Relaxed structures: Fm-3m Au(110) on R3m Ga3PO7(11-20)

5 cells of Au(110) on 2 of Ga3PO7(11-20), with [1-12] along [1-10-1]; the film is strained by +4.9% and −2.1% in the plane and −1.5% along its normal. The learned potential PET-MAD placed the film on the substrate, for up to three pairs of terminations. DFT then relaxed up to 6 Å on each side of the interface, with the rest of the substrate held and the rest of the film rigid, and the same atoms of each slab alone.

The interface (Au40Ga30O70P10), relaxed in r2SCAN+rVV10:
150
Lattice="5.0784 0 0 0.8758 12.082 0 0 0 44.8" pbc="T T F"
O 3.245 5.592 7.094
O 1.143 11.633 7.094
O 2.529 2.172 7.414
O 5.506 8.213 7.414
Ga 4.08 0.81 7.57
Ga 1.978 6.851 7.57
O 0.578 3.773 7.862
O 3.555 9.814 7.862
P 1.433 2.618 8.424
Ga 4.478 5.201 8.423
P 4.41 8.659 8.424
Ga 2.377 11.242 8.423
O 0.347 1.507 8.716
O 3.325 7.548 8.716
O 3.062 0.136 8.937
O 0.961 6.177 8.937
O 2.009 2.864 9.817
O 4.986 8.905 9.817
O 3.542 5.067 10.107
O 1.44 11.108 10.107
Ga 4.318 0.369 10.328
Ga 2.216 6.41 10.328
Ga 3.219 3.46 11.094
Ga 1.117 9.501 11.094
O 4.454 2.02 11.188
O 2.352 8.061 11.188
O 1.076 5.498 11.456
O 4.053 11.539 11.456
O 1.142 0.465 12.661
Ga 0.545 2.241 12.661
O 2.166 3.157 12.661
O 4.554 4.089 12.661
P 5.25 5.502 12.661
O 4.119 6.506 12.661
Ga 3.522 8.282 12.661
O 5.143 9.198 12.661
O 2.453 10.13 12.661
P 3.149 11.543 12.661
O 1.004 5.539 13.924
O 3.981 11.58 13.924
O 4.494 2.01 14.159
Ga 3.234 3.419 14.199
O 2.393 8.05 14.159
Ga 1.133 9.46 14.199
Ga 4.285 0.398 15.067
O 3.443 5.03 15.107
Ga 2.183 6.439 15.067
O 1.342 11.071 15.107
O 2.054 2.518 15.342
O 5.031 8.559 15.342
O 3.217 0.136 16.606
O 0.526 1.068 16.606
P 1.223 2.481 16.606
O 5.17 3.485 16.606
Ga 4.573 5.261 16.606
O 1.116 6.177 16.606
O 3.504 7.109 16.606
P 4.2 8.522 16.606
O 3.069 9.527 16.606
Ga 2.472 11.302 16.606
O 2.054 2.518 17.869
O 5.031 8.559 17.869
Ga 4.285 0.398 18.144
O 3.443 5.03 18.104
Ga 2.183 6.439 18.144
O 1.342 11.071 18.104
Ga 3.234 3.419 19.012
Ga 1.133 9.46 19.012
O 4.494 2.01 19.052
O 2.393 8.05 19.052
O 1.004 5.539 19.287
O 3.981 11.58 19.287
O 1.142 0.465 20.551
Ga 0.545 2.241 20.551
O 2.166 3.157 20.551
O 4.554 4.089 20.551
P 5.25 5.502 20.551
O 4.119 6.506 20.551
Ga 3.522 8.282 20.551
O 5.143 9.198 20.551
O 2.453 10.13 20.551
P 3.149 11.543 20.551
O 0.991 5.546 21.833
O 3.973 11.566 21.82
O 4.483 2.006 22.02
O 2.388 8.027 22.011
Ga 3.229 3.418 22.095
Ga 1.135 9.436 22.112
Ga 4.291 0.406 22.897
O 1.333 11.096 22.95
O 3.424 5.027 23.013
Ga 2.184 6.451 22.971
O 2.045 2.469 23.185
O 5.272 8.5 23.458
O 3.11 9.537 24.196
O 3.246 0.103 24.443
O 5.1 3.449 24.367
Ga 2.517 11.265 24.398
O 0.552 1.106 24.535
P 1.233 2.541 24.473
Ga 4.596 5.216 24.473
O 3.465 7.132 24.461
P 4.196 8.539 24.543
O 1.184 6.054 24.552
O 2.107 2.792 25.675
Ga 4.417 0.321 25.871
O 1.484 11.063 25.912
Ga 2.309 6.317 26.045
O 4.734 8.68 25.958
O 3.801 5.208 26.155
Au 3.36 8.109 27.643
Au 5.374 5.759 27.651
Au 1.867 3.318 27.776
Au 1.83 10.539 27.929
Au 3.559 0.984 27.988
Au 4.435 3.425 29.142
Au 2.66 5.795 29.063
Au 0.919 8.127 29.061
Au 1.061 0.983 29.195
Au 4.287 10.49 29.172
Au 1.927 3.414 30.534
Au 5.14 5.782 30.554
Au 3.48 8.148 30.552
Au 1.647 10.529 30.612
Au 3.685 0.96 30.692
Au 1.222 0.95 32.007
Au 4.502 3.38 32.012
Au 2.626 5.773 31.987
Au 0.892 8.149 31.988
Au 4.101 10.565 32.021
Au 3.843 0.936 33.436
Au 1.987 3.352 33.436
Au 5.209 5.769 33.436
Au 3.353 8.185 33.436
Au 1.497 10.602 33.436
Au 1.304 0.936 34.827
Au 4.526 3.352 34.827
Au 2.67 5.769 34.827
Au 0.814 8.185 34.827
Au 4.036 10.601 34.827
Au 3.845 0.934 36.393
Au 1.988 3.35 36.393
Au 5.211 5.767 36.393
Au 3.354 8.183 36.393
Au 1.498 10.6 36.393
Au 1.306 0.935 37.62
Au 4.528 3.351 37.62
Au 2.672 5.767 37.62
Au 0.816 8.184 37.62
Au 4.038 10.6 37.62

The strained slab of Fm-3m Au(110) alone (Au40), relaxed in r2SCAN+rVV10:
40
Lattice="5.0784 0 0 0.8758 12.082 0 0 0 23.04" pbc="T T F"
Au 4.212 0.921 6.667
Au 2.856 3.354 6.678
Au 4.408 5.845 6.683
Au 3.01 8.256 6.66
Au 1.504 10.627 6.662
Au 0.262 3.39 7.566
Au 1.945 5.788 7.693
Au 1.636 0.951 7.845
Au 5.583 8.211 7.852
Au 4.043 10.621 7.871
Au 3.981 0.92 9.443
Au 3.215 8.171 9.435
Au 1.502 10.591 9.432
Au 2.223 3.333 9.454
Au 4.963 5.762 9.458
Au 1.368 0.91 10.792
Au 4.638 3.318 10.784
Au 2.555 5.772 10.787
Au 0.747 8.184 10.794
Au 4.036 10.582 10.799
Au 3.843 0.919 12.25
Au 1.986 3.335 12.25
Au 5.209 5.752 12.25
Au 3.353 8.168 12.25
Au 1.496 10.585 12.25
Au 1.304 0.919 13.64
Au 4.526 3.335 13.64
Au 2.67 5.752 13.64
Au 0.813 8.168 13.64
Au 4.035 10.584 13.64
Au 3.844 0.917 15.207
Au 1.988 3.333 15.207
Au 5.21 5.75 15.207
Au 3.354 8.166 15.207
Au 1.498 10.583 15.207
Au 1.305 0.917 16.434
Au 4.527 3.334 16.434
Au 2.671 5.75 16.434
Au 0.815 8.167 16.434
Au 4.037 10.583 16.434

The interface (Au40Ga30O70P10), relaxed in r2SCAN+rVV10:
150
Lattice="5.0784 0 0 0.8758 12.082 0 0 0 44.8" pbc="T T F"
O 3.942 5.158 6.983
O 1.84 11.199 6.983
O 1.837 2.683 7.327
O 4.814 8.724 7.327
Ga 3.347 3.604 7.388
Ga 1.246 9.646 7.388
O 4.804 3.301 8.577
O 2.703 9.342 8.577
O 3.316 0.133 8.704
P 1.054 2.513 8.678
Ga 4.659 5.542 8.679
O 1.214 6.174 8.704
P 4.031 8.554 8.678
Ga 2.557 11.583 8.679
O 0.621 1.079 8.804
O 3.598 7.12 8.804
O 1.909 2.976 9.82
O 4.886 9.017 9.82
Ga 4.298 0.363 10.194
O 3.539 5.052 10.17
Ga 2.196 6.404 10.194
O 1.438 11.093 10.17
O 4.461 2.017 11.127
Ga 3.253 3.471 11.105
O 2.36 8.057 11.127
Ga 1.152 9.512 11.105
O 1.045 5.531 11.4
O 4.022 11.572 11.4
O 1.142 0.465 12.629
Ga 0.545 2.241 12.629
O 2.166 3.157 12.629
O 4.554 4.089 12.629
P 5.25 5.502 12.629
O 4.119 6.506 12.629
Ga 3.522 8.282 12.629
O 5.143 9.198 12.629
O 2.453 10.13 12.629
P 3.149 11.543 12.629
O 1.004 5.539 13.893
O 3.981 11.58 13.893
O 4.494 2.01 14.127
O 2.393 8.05 14.127
Ga 3.234 3.419 14.167
Ga 1.133 9.46 14.167
Ga 4.285 0.398 15.036
Ga 2.183 6.439 15.036
O 3.443 5.03 15.076
O 1.342 11.071 15.076
O 2.054 2.518 15.311
O 5.031 8.559 15.311
O 3.217 0.136 16.574
O 0.526 1.068 16.574
P 1.223 2.481 16.574
O 5.17 3.485 16.574
Ga 4.573 5.261 16.574
O 1.116 6.177 16.574
O 3.504 7.109 16.574
P 4.2 8.522 16.574
O 3.069 9.527 16.574
Ga 2.472 11.302 16.574
O 2.054 2.518 17.838
O 5.031 8.559 17.838
Ga 4.285 0.398 18.112
O 3.443 5.03 18.073
Ga 2.183 6.439 18.112
O 1.342 11.071 18.073
O 4.494 2.01 19.021
Ga 3.234 3.419 18.981
O 2.393 8.05 19.021
Ga 1.133 9.46 18.981
O 1.004 5.539 19.256
O 3.981 11.58 19.256
O 1.142 0.465 20.519
Ga 0.545 2.241 20.519
O 2.166 3.157 20.519
O 4.554 4.089 20.519
P 5.25 5.502 20.519
O 4.119 6.506 20.519
Ga 3.522 8.282 20.519
O 5.143 9.198 20.519
O 2.453 10.13 20.519
P 3.149 11.543 20.519
O 1.026 5.532 21.766
O 4.005 11.573 21.766
O 4.475 2.011 22.05
Ga 3.244 3.444 22.039
O 2.375 8.065 22.025
Ga 1.17 9.53 22.021
Ga 4.233 0.397 23.006
O 3.457 5.024 22.976
Ga 2.157 6.434 22.978
O 1.372 11.133 22.969
O 1.914 2.759 23.202
O 4.976 8.827 23.217
Ga 4.606 5.443 24.397
O 1.112 6.239 24.447
O 3.553 7.096 24.366
P 4.157 8.488 24.416
Ga 2.474 11.533 24.439
O 3.21 0.187 24.48
P 1.189 2.52 24.488
O 2.891 9.4 24.519
O 0.603 1.119 24.568
O 4.973 3.402 24.622
O 2.051 2.86 25.738
O 4.946 8.621 25.74
Ga 1.625 9.106 25.924
O 1.514 10.939 25.946
O 3.854 5.098 26.128
Ga 3.825 3.259 26.196
Au 4.152 1.373 27.846
Au 4.561 6.206 27.791
Au 0.91 3.679 27.944
Au 2.87 8.492 27.944
Au 1.417 11.091 28.032
Au 3.543 3.732 29.172
Au 1.988 6.086 29.15
Au 5.434 8.483 29.166
Au 3.95 10.977 29.216
Au 1.535 1.31 29.251
Au 4.622 6.115 30.622
Au 3.825 1.246 30.727
Au 1.312 3.773 30.73
Au 3.006 8.548 30.717
Au 1.299 10.912 30.695
Au 1.095 1.279 32.099
Au 4.023 3.73 32.088
Au 2.223 6.15 32.086
Au 5.556 8.511 32.081
Au 3.75 10.935 32.114
Au 3.491 1.279 33.53
Au 1.634 3.695 33.53
Au 4.857 6.112 33.53
Au 3 8.528 33.53
Au 1.144 10.944 33.53
Au 0.952 1.279 34.92
Au 4.174 3.695 34.92
Au 2.317 6.111 34.92
Au 5.54 8.528 34.92
Au 3.683 10.944 34.92
Au 3.492 1.277 36.487
Au 1.636 3.693 36.487
Au 4.858 6.11 36.487
Au 3.002 8.526 36.487
Au 1.145 10.943 36.487
Au 0.953 1.277 37.714
Au 4.175 3.694 37.714
Au 2.319 6.11 37.714
Au 5.541 8.527 37.714
Au 3.685 10.943 37.714
